Relaxed structures: F-43m ScPdSb(110) on Pnma Na2S5(110)

6 cells of ScPdSb(110) on 2 of Na2S5(110), with [1-1-1] along [001]; the film is strained by +4.9% and +4.7% in the plane and −3.5% along its normal. The learned potential PET-MAD placed the film on the substrate, for up to three pairs of terminations. DFT then relaxed up to 6 Å on each side of the interface, with the rest of the substrate held and the rest of the film rigid, and the same atoms of each slab alone.

The interface (48 Na, 60 Pd, 120 S, 60 Sb and 60 Sc atoms), relaxed in r2SCAN+rVV10:
348
Lattice="11.4792 0 0 0 16.257 0 0 0 56" pbc="T T F"
S 4.973 3.686 7.191
S 10.713 3.686 7.191
Na 1.484 5.383 7.518
Na 7.223 5.383 7.518
S 0.855 2.805 8.1
S 6.595 2.805 8.1
S 4.072 4.996 8.541
S 9.811 4.996 8.541
S 5.031 6.871 8.546
S 10.771 6.871 8.546
S 4.861 10.511 8.652
S 10.6 10.511 8.652
Na 0.053 0.57 9.55
Na 5.793 0.57 9.55
Na 2.902 8.739 9.549
Na 8.642 8.739 9.549
S 0.859 6.737 9.896
S 6.598 6.737 9.896
S 0.676 10.546 9.953
S 6.416 10.546 9.953
S 1.556 12.45 9.961
S 7.295 12.45 9.961
S 3.55 2.201 10.527
S 9.289 2.201 10.527
Na 1.219 3.988 10.707
Na 6.959 3.988 10.707
S 4.772 14.572 10.656
S 10.511 14.572 10.656
Na 4.078 11.833 11.231
Na 9.818 11.833 11.231
S 1.978 1.225 11.432
S 7.718 1.225 11.432
S 0.669 13.622 11.438
S 6.409 13.622 11.438
S 4.471 3.37 11.985
S 10.21 3.37 11.985
S 3.522 5.218 12.08
S 9.262 5.218 12.08
S 3.872 9.099 12.083
S 9.612 9.099 12.083
Na 0.016 7.056 12.687
Na 5.756 7.056 12.687
Na 2.879 15.133 12.714
Na 8.618 15.133 12.714
S 2.228 8.897 13.308
S 7.967 8.897 13.308
S 1.92 5.041 13.369
S 7.659 5.041 13.369
S 1.295 10.741 13.41
S 7.035 10.741 13.41
S 5.097 0.478 13.859
S 10.837 0.478 13.859
Na 1.693 2.294 14.017
Na 7.432 2.294 14.017
S 3.82 12.84 13.996
S 9.559 12.84 13.996
Na 4.563 10.054 14.715
Na 10.302 10.054 14.715
S 0.95 15.766 14.736
S 6.69 15.766 14.736
S 2.228 11.87 14.873
S 7.967 11.87 14.873
S 4.165 1.607 15.322
S 9.905 1.607 15.322
S 5.097 3.451 15.424
S 10.837 3.451 15.424
S 4.79 7.307 15.363
S 10.529 7.307 15.363
Na 2.87 5.292 16.041
Na 8.609 5.292 16.041
Na 0 13.421 16.041
Na 5.74 13.421 16.041
S 0.95 3.277 16.72
S 6.69 3.277 16.72
S 0.642 7.133 16.659
S 6.382 7.133 16.659
S 1.575 8.977 16.761
S 7.314 8.977 16.761
S 3.512 14.971 17.209
S 9.252 14.971 17.209
S 4.79 11.076 17.347
S 10.529 11.076 17.347
Na 1.177 0.53 17.367
Na 6.917 0.53 17.367
Na 4.047 8.29 18.066
Na 9.787 8.29 18.066
S 1.92 14.002 18.087
S 7.659 14.002 18.087
S 0.642 10.106 18.224
S 6.382 10.106 18.224
S 3.82 5.543 18.713
S 9.559 5.543 18.713
S 4.444 16.1 18.672
S 10.184 16.1 18.672
S 3.512 1.687 18.775
S 9.252 1.687 18.775
Na 0 3.528 19.392
Na 5.74 3.528 19.392
Na 2.87 11.656 19.392
Na 8.609 11.656 19.392
S 2.228 5.369 20.009
S 7.967 5.369 20.009
S 1.92 1.513 20.071
S 7.659 1.513 20.071
S 1.295 7.213 20.112
S 7.035 7.213 20.112
S 5.097 13.207 20.56
S 10.837 13.207 20.56
S 3.82 9.312 20.697
S 9.559 9.312 20.697
Na 1.693 15.023 20.718
Na 7.432 15.023 20.718
Na 4.563 6.526 21.417
Na 10.302 6.526 21.417
S 0.95 12.238 21.438
S 6.69 12.238 21.438
S 2.228 8.342 21.575
S 7.967 8.342 21.575
S 4.165 14.336 22.023
S 9.905 14.336 22.023
S 4.79 3.779 22.064
S 10.529 3.779 22.064
S 5.166 16.149 22.169
S 10.921 16.144 22.23
Na 2.882 1.743 22.746
Na 8.597 1.74 22.693
Na 5.693 9.926 22.813
Na 11.433 9.969 22.782
S 0.72 3.667 23.277
S 6.358 3.645 23.39
S 1.568 5.556 23.426
S 7.152 5.555 23.45
S 1.029 15.962 23.538
S 6.773 15.952 23.472
S 10.417 7.52 23.917
S 4.622 7.613 24.224
Na 7.77 13.29 24.291
Na 9.597 4.84 24.358
S 3.914 11.634 24.381
Na 0.869 13.115 24.358
S 2.156 10.616 24.709
S 8.299 10.635 24.784
Na 3.916 4.894 24.884
S 0.505 6.601 24.894
S 6.251 6.602 25.006
S 9.766 1.802 25.179
S 10.246 10.631 25.428
S 3.675 2.138 25.495
Na 5.221 16.111 25.683
S 10.098 13.868 25.842
Na 8.497 8.11 25.857
Na 0.241 3.627 26.111
S 4.958 11.916 26.123
Na 2.567 8.433 26.339
Na 0.179 16.199 26.419
S 8.516 2.615 26.589
Na 5.857 2.949 26.822
S 10.485 12.155 26.931
S 9.123 4.595 26.992
S 4.201 13.784 26.951
S 2.307 1.955 27.079
S 2.324 5.652 27.24
S 2.145 13.738 27.193
S 10.504 8.294 27.72
S 6.998 16.099 27.845
S 4.19 4.826 27.927
S 6.894 7.932 28.071
S 11.23 2.332 28.507
Sc 8.921 1.204 28.95
Sc 1.68 3.943 28.99
Sc 8.726 9.357 29.129
Sc 1.075 12.328 29.151
Sc 5.27 14.836 29.155
Pd 9.838 4.162 29.323
Sc 5.015 6.863 29.28
Sb 3.112 9.525 29.349
Sb 6.947 12.157 29.333
Pd 9.742 12.243 29.27
Sb 10.699 14.933 29.339
Sb 3.288 1.116 29.424
Pd 2.061 14.965 29.374
Pd 5.951 1.432 29.486
Pd 2.129 6.972 29.474
Pd 5.834 9.667 29.493
Sb 7.057 3.902 29.602
Sb 10.902 6.711 29.566
Sc 1.056 0.125 31.39
Pd 2.135 2.767 31.424
Sb 10.691 10.891 31.376
Pd 2.026 11.017 31.416
Sb 3.093 13.614 31.424
Sc 8.779 13.65 31.367
Pd 9.735 0.165 31.487
Sb 10.743 2.814 31.489
Sc 4.93 2.884 31.499
Sb 3.1 5.47 31.466
Pd 5.937 5.57 31.529
Sc 8.731 5.601 31.458
Sb 6.883 8.222 31.544
Pd 9.672 8.239 31.489
Sc 1.135 8.363 31.461
Sc 4.887 11.063 31.454
Pd 5.959 13.68 31.483
Sb 6.964 0.041 31.555
Sb 3.069 1.403 33.609
Pd 5.902 1.491 33.641
Sc 8.755 1.532 33.606
Sb 6.922 4.131 33.649
Sc 1.135 4.225 33.563
Pd 9.749 4.206 33.608
Pd 2.083 6.909 33.618
Sc 4.903 6.949 33.614
Sb 10.734 6.856 33.622
Sb 3.068 9.583 33.601
Pd 5.894 9.63 33.644
Sc 8.759 9.674 33.599
Sb 6.92 12.266 33.624
Pd 9.749 12.317 33.589
Sc 1.091 12.362 33.565
Pd 2.065 15.023 33.599
Sc 4.917 15.049 33.588
Sb 10.722 14.975 33.606
Sb 6.896 0.086 35.751
Pd 9.732 0.141 35.752
Sc 1.108 0.158 35.751
Sb 10.723 2.796 35.751
Pd 2.079 2.85 35.752
Sc 4.934 2.867 35.751
Sb 3.07 5.505 35.751
Pd 5.905 5.56 35.752
Sc 8.761 5.577 35.751
Sb 6.896 8.215 35.751
Sc 1.108 8.286 35.751
Pd 9.732 8.269 35.752
Sb 10.723 10.924 35.751
Pd 2.079 10.979 35.752
Sc 4.934 10.996 35.751
Sb 3.07 13.634 35.751
Pd 5.905 13.688 35.752
Sc 8.761 13.706 35.751
Sb 3.07 1.441 37.909
Pd 5.905 1.495 37.91
Sc 8.761 1.513 37.909
Sc 1.108 4.222 37.909
Sb 6.896 4.151 37.909
Pd 9.732 4.205 37.91
Pd 2.079 6.914 37.91
Sc 4.934 6.932 37.909
Sb 10.723 6.86 37.909
Sb 3.07 9.569 37.909
Pd 5.905 9.624 37.91
Sc 8.761 9.641 37.909
Sb 6.896 12.279 37.909
Pd 9.732 12.333 37.91
Sc 1.108 12.351 37.909
Pd 2.079 15.043 37.91
Sb 10.723 14.989 37.909
Sc 4.934 15.06 37.909
Sb 6.896 0.086 40.067
Pd 9.732 0.141 40.068
Sc 1.108 0.158 40.067
Sb 10.723 2.796 40.067
Pd 2.079 2.85 40.068
Sc 4.934 2.867 40.067
Sb 3.07 5.505 40.067
Pd 5.905 5.56 40.068
Sc 8.761 5.577 40.067
Sb 6.896 8.215 40.067
Sc 1.108 8.286 40.067
Pd 9.732 8.269 40.068
Sb 10.723 10.924 40.067
Pd 2.079 10.979 40.068
Sc 4.934 10.996 40.067
Sb 3.07 13.634 40.067
Pd 5.905 13.688 40.068
Sc 8.761 13.706 40.067
Sb 3.07 1.441 42.225
Pd 5.905 1.495 42.225
Sc 8.761 1.513 42.225
Sc 1.108 4.222 42.225
Sb 6.896 4.151 42.225
Pd 9.732 4.205 42.225
Pd 2.079 6.914 42.225
Sc 4.934 6.932 42.225
Sb 10.723 6.86 42.225
Sb 3.07 9.569 42.225
Pd 5.905 9.624 42.225
Sc 8.761 9.641 42.225
Sb 6.896 12.279 42.225
Pd 9.732 12.333 42.225
Sc 1.108 12.351 42.225
Pd 2.079 15.043 42.225
Sb 10.723 14.989 42.225
Sc 4.934 15.06 42.225
Sb 6.896 0.086 44.383
Pd 9.732 0.141 44.383
Sc 1.108 0.158 44.383
Sb 10.723 2.796 44.383
Pd 2.079 2.85 44.383
Sc 4.934 2.867 44.383
Sb 3.07 5.505 44.383
Pd 5.905 5.56 44.383
Sc 8.761 5.577 44.383
Sb 6.896 8.215 44.383
Sc 1.108 8.286 44.383
Pd 9.732 8.269 44.383
Sb 10.723 10.924 44.383
Pd 2.079 10.979 44.383
Sc 4.934 10.996 44.383
Sb 3.07 13.634 44.383
Pd 5.905 13.688 44.383
Sc 8.761 13.706 44.383
Sb 3.077 1.432 46.538
Pd 5.899 1.502 46.517
Sb 6.904 4.141 46.538
Pd 9.725 4.212 46.517
Pd 2.073 6.921 46.517
Sb 10.73 6.851 46.538
Sb 3.077 9.56 46.538
Pd 5.899 9.631 46.517
Sb 6.904 12.27 46.538
Pd 9.725 12.34 46.517
Pd 2.073 15.05 46.517
Sb 10.73 14.979 46.538
Sc 8.749 1.535 46.571
Sc 1.096 4.245 46.571
Sc 4.923 6.954 46.571
Sc 8.749 9.664 46.571
Sc 1.096 12.373 46.571
Sc 4.923 15.083 46.571
Pd 9.705 0.181 48.542
Sc 1.031 0.275 48.494
Pd 2.053 2.89 48.542
Sc 4.857 2.984 48.494
Pd 5.879 5.6 48.542
Sc 8.684 5.694 48.494
Pd 9.705 8.309 48.542
Sc 1.031 8.403 48.494
Pd 2.053 11.019 48.542
Sc 4.857 11.113 48.494
Pd 5.879 13.728 48.542
Sc 8.684 13.822 48.494
Sb 6.894 0.1 48.781
Sb 10.72 2.81 48.781
Sb 3.067 5.519 48.781
Sb 6.894 8.229 48.781
Sb 10.72 10.938 48.781
Sb 3.067 13.648 48.781

The strained slab of F-43m ScPdSb(110) alone (60 Pd, 60 Sb and 60 Sc atoms), relaxed in r2SCAN+rVV10:
180
Lattice="11.4792 0 0 0 16.257 0 0 0 33.6" pbc="T T F"
Sb 3.129 1.403 7.043
Sb 6.957 4.109 7.044
Sb 10.785 6.816 7.044
Sb 3.129 9.529 7.043
Sb 6.954 12.241 7.043
Sb 10.782 14.95 7.043
Pd 5.98 1.429 7.313
Sc 8.754 1.568 7.302
Pd 9.808 4.136 7.313
Sc 1.103 4.274 7.301
Pd 2.156 6.847 7.313
Sc 4.926 6.988 7.302
Pd 5.98 9.559 7.313
Sc 8.749 9.702 7.303
Pd 9.805 12.269 7.313
Sc 1.098 12.409 7.302
Pd 2.154 14.978 7.313
Sc 4.927 15.116 7.301
Sc 1.172 0.114 9.237
Sc 4.999 2.824 9.236
Sc 8.825 5.533 9.235
Sc 1.171 8.242 9.235
Sc 4.997 10.952 9.237
Sc 8.824 13.662 9.237
Pd 9.781 0.113 9.298
Sb 10.822 2.701 9.281
Pd 2.129 2.822 9.299
Sb 3.169 5.41 9.28
Pd 5.955 5.532 9.297
Sb 6.995 8.12 9.28
Pd 9.781 8.242 9.296
Sb 10.821 10.83 9.279
Pd 2.128 10.952 9.297
Sb 3.168 13.54 9.28
Pd 5.954 13.661 9.298
Sb 6.995 16.249 9.28
Sb 3.155 1.365 11.409
Pd 5.988 1.419 11.418
Sc 8.822 1.471 11.428
Sb 6.981 4.075 11.408
Pd 9.815 4.129 11.418
Sc 1.169 4.181 11.428
Pd 2.162 6.838 11.417
Sb 10.807 6.784 11.408
Sc 4.996 6.889 11.428
Sb 3.154 9.494 11.408
Pd 5.988 9.548 11.417
Sc 8.822 9.599 11.427
Sb 6.981 12.203 11.409
Sc 1.169 12.308 11.428
Pd 9.814 12.257 11.417
Sb 10.808 14.912 11.409
Pd 2.162 14.967 11.418
Sc 4.996 15.018 11.428
Sb 6.978 0.014 13.556
Sc 1.19 0.086 13.556
Pd 9.813 0.069 13.557
Sb 10.804 2.724 13.556
Pd 2.161 2.778 13.557
Sc 5.016 2.795 13.556
Sb 3.151 5.433 13.556
Pd 5.987 5.487 13.557
Sc 8.842 5.505 13.556
Sb 6.978 8.143 13.556
Sc 1.19 8.214 13.556
Pd 9.813 8.197 13.557
Pd 2.161 10.906 13.557
Sc 5.016 10.924 13.556
Sb 10.804 10.852 13.556
Sb 3.151 13.562 13.556
Pd 5.987 13.616 13.557
Sc 8.842 13.633 13.556
Sb 3.151 1.369 15.714
Pd 5.987 1.423 15.715
Sc 8.842 1.44 15.714
Sb 6.978 4.078 15.714
Pd 9.813 4.133 15.715
Sc 1.19 4.15 15.714
Pd 2.161 6.842 15.715
Sb 10.804 6.788 15.714
Sc 5.016 6.859 15.714
Sb 3.151 9.497 15.714
Pd 5.987 9.552 15.715
Sc 8.842 9.569 15.714
Sb 6.978 12.207 15.714
Sc 1.19 12.278 15.714
Pd 9.813 12.261 15.715
Sb 10.804 14.916 15.714
Pd 2.161 14.971 15.715
Sc 5.016 14.988 15.714
Sb 6.978 0.014 17.872
Sc 1.19 0.086 17.872
Pd 9.813 0.069 17.873
Sb 10.804 2.724 17.872
Pd 2.161 2.778 17.873
Sc 5.016 2.795 17.872
Sb 3.151 5.433 17.872
Pd 5.987 5.487 17.873
Sc 8.842 5.505 17.872
Sb 6.978 8.143 17.872
Sc 1.19 8.214 17.872
Pd 9.813 8.197 17.873
Pd 2.161 10.906 17.873
Sc 5.016 10.924 17.872
Sb 10.804 10.852 17.872
Sb 3.151 13.562 17.872
Pd 5.987 13.616 17.873
Sc 8.842 13.633 17.872
Sb 3.151 1.369 20.03
Pd 5.987 1.423 20.03
Sc 8.842 1.44 20.03
Sb 6.978 4.078 20.03
Pd 9.813 4.133 20.03
Sc 1.19 4.15 20.03
Pd 2.161 6.842 20.03
Sb 10.804 6.788 20.03
Sc 5.016 6.859 20.03
Sb 3.151 9.497 20.03
Pd 5.987 9.552 20.03
Sc 8.842 9.569 20.03
Sb 6.978 12.207 20.03
Sc 1.19 12.278 20.03
Pd 9.813 12.261 20.03
Sb 10.804 14.916 20.03
Pd 2.161 14.971 20.03
Sc 5.016 14.988 20.03
Sb 6.978 0.014 22.188
Sc 1.19 0.086 22.188
Pd 9.813 0.069 22.188
Sb 10.804 2.724 22.188
Pd 2.161 2.778 22.188
Sc 5.016 2.795 22.188
Sb 3.151 5.433 22.188
Pd 5.987 5.487 22.188
Sc 8.842 5.505 22.188
Sb 6.978 8.143 22.188
Sc 1.19 8.214 22.188
Pd 9.813 8.197 22.188
Pd 2.161 10.906 22.188
Sc 5.016 10.924 22.188
Sb 10.804 10.852 22.188
Sb 3.151 13.562 22.188
Pd 5.987 13.616 22.188
Sc 8.842 13.633 22.188
Sb 3.159 1.36 24.343
Pd 5.981 1.43 24.322
Sb 6.985 4.069 24.343
Pd 9.807 4.14 24.322
Pd 2.154 6.849 24.322
Sb 10.812 6.779 24.343
Sb 3.159 9.488 24.343
Pd 5.981 9.559 24.322
Sb 6.985 12.198 24.343
Pd 9.807 12.268 24.322
Sb 10.812 14.907 24.343
Pd 2.154 14.978 24.322
Sc 8.831 1.463 24.376
Sc 1.178 4.173 24.376
Sc 5.004 6.882 24.376
Sc 8.831 9.591 24.376
Sc 1.178 12.301 24.376
Sc 5.004 15.011 24.376
Pd 9.787 0.109 26.347
Sc 1.113 0.203 26.299
Pd 2.134 2.818 26.347
Sc 4.939 2.912 26.299
Pd 5.961 5.528 26.347
Sc 8.765 5.622 26.299
Pd 9.787 8.237 26.347
Sc 1.113 8.331 26.299
Pd 2.134 10.947 26.347
Sc 4.939 11.04 26.299
Pd 5.961 13.656 26.347
Sc 8.765 13.75 26.299
Sb 6.975 0.028 26.586
Sb 10.802 2.738 26.586
Sb 3.149 5.447 26.586
Sb 6.975 8.157 26.586
Sb 10.802 10.866 26.586
Sb 3.149 13.576 26.586
